Relaxed surfaces of Be2PN3 (Cmc21)

Miller indices refer to the conventional cell with roughly a = 8.4 Å, b = 4.8 Å, c = 4.6 Å. A slab's termination, or an adsorbate's site, needn't be the most stable one. Unless it was free, the lattice is the bulk crystal's, which may come from another functional.

A (100) slab (12 Be, 18 N and 6 P atoms), relaxed in r2SCAN+rVV10:
36
Lattice="4.5594 0 0 0 4.8661 0 0 0 24.9393" pbc="T T F"
N 3.964 1.632 6.936
N 1.684 3.235 6.936
Be 2.369 1.773 7.041
Be 0.089 3.094 7.041
N 1.632 0.728 8.214
P 4.488 0.861 8.22
P 2.208 4.005 8.22
N 3.912 4.138 8.214
N 4.048 1.569 9.612
N 1.768 3.297 9.612
Be 2.319 1.664 9.718
Be 0.039 3.202 9.718
Be 0.039 0.779 11.023
Be 2.319 4.087 11.023
N 1.768 0.848 11.121
N 4.047 4.018 11.121
P 2.248 1.578 12.47
N 3.941 1.703 12.47
N 1.662 3.163 12.47
P 4.527 3.288 12.47
N 1.768 0.848 13.818
N 4.047 4.018 13.818
Be 0.039 0.779 13.916
Be 2.319 4.087 13.916
Be 2.319 1.664 15.221
Be 0.039 3.202 15.221
N 4.048 1.569 15.327
N 1.768 3.297 15.327
N 1.632 0.728 16.725
P 4.488 0.861 16.719
P 2.208 4.005 16.719
N 3.912 4.138 16.725
Be 2.369 1.773 17.899
Be 0.089 3.094 17.899
N 3.964 1.632 18.003
N 1.684 3.235 18.003

A (010) slab (20 Be, 30 N and 10 P atoms), relaxed in r2SCAN+rVV10:
60
Lattice="4.5594 0 0 0 8.4159 0 0 0 24.3514" pbc="T T F"
N 3.948 0 6.89
N 3.992 2.855 6.961
N 3.992 5.56 6.961
Be 2.417 2.768 7.135
Be 2.417 5.648 7.135
P 2.448 0 7.198
Be 0.01 1.425 7.594
N 1.719 1.355 7.611
P 4.483 4.208 7.607
Be 0.01 6.991 7.594
N 1.719 7.061 7.611
N 1.653 4.208 7.768
N 3.935 4.208 9.278
Be 2.306 1.448 9.37
N 4.017 1.351 9.373
P 2.251 4.208 9.397
Be 2.306 6.968 9.37
N 4.017 7.064 9.373
P 4.492 0 10.088
N 1.741 2.861 10.109
N 1.741 5.554 10.109
N 1.639 0 10.221
Be 0.004 2.774 10.158
Be 0.004 5.642 10.158
N 3.919 0 11.693
P 2.225 0 11.821
Be 2.293 2.768 11.753
N 4.021 2.859 11.809
Be 2.293 5.647 11.753
N 4.021 5.556 11.809
N 1.742 1.348 12.543
P 4.505 4.208 12.53
N 1.742 7.067 12.543
Be 0.014 1.439 12.598
Be 0.014 6.976 12.598
N 1.64 4.208 12.658
N 3.919 4.208 14.131
N 4.02 1.346 14.242
Be 2.283 1.434 14.194
Be 2.283 6.982 14.194
N 4.02 7.069 14.242
P 2.212 4.208 14.263
P 4.531 0 14.954
Be 0.026 2.76 14.982
N 1.737 2.857 14.978
N 1.737 5.559 14.978
Be 0.026 5.656 14.982
N 1.655 0 15.073
N 3.933 0 16.583
P 2.203 0 16.745
N 3.998 2.853 16.74
N 3.998 5.563 16.74
Be 2.289 2.783 16.758
Be 2.289 5.633 16.758
Be 0.137 1.44 17.216
P 0.168 4.208 17.153
Be 0.137 6.976 17.216
N 1.712 1.353 17.39
N 1.712 7.063 17.39
N 1.669 4.208 17.462
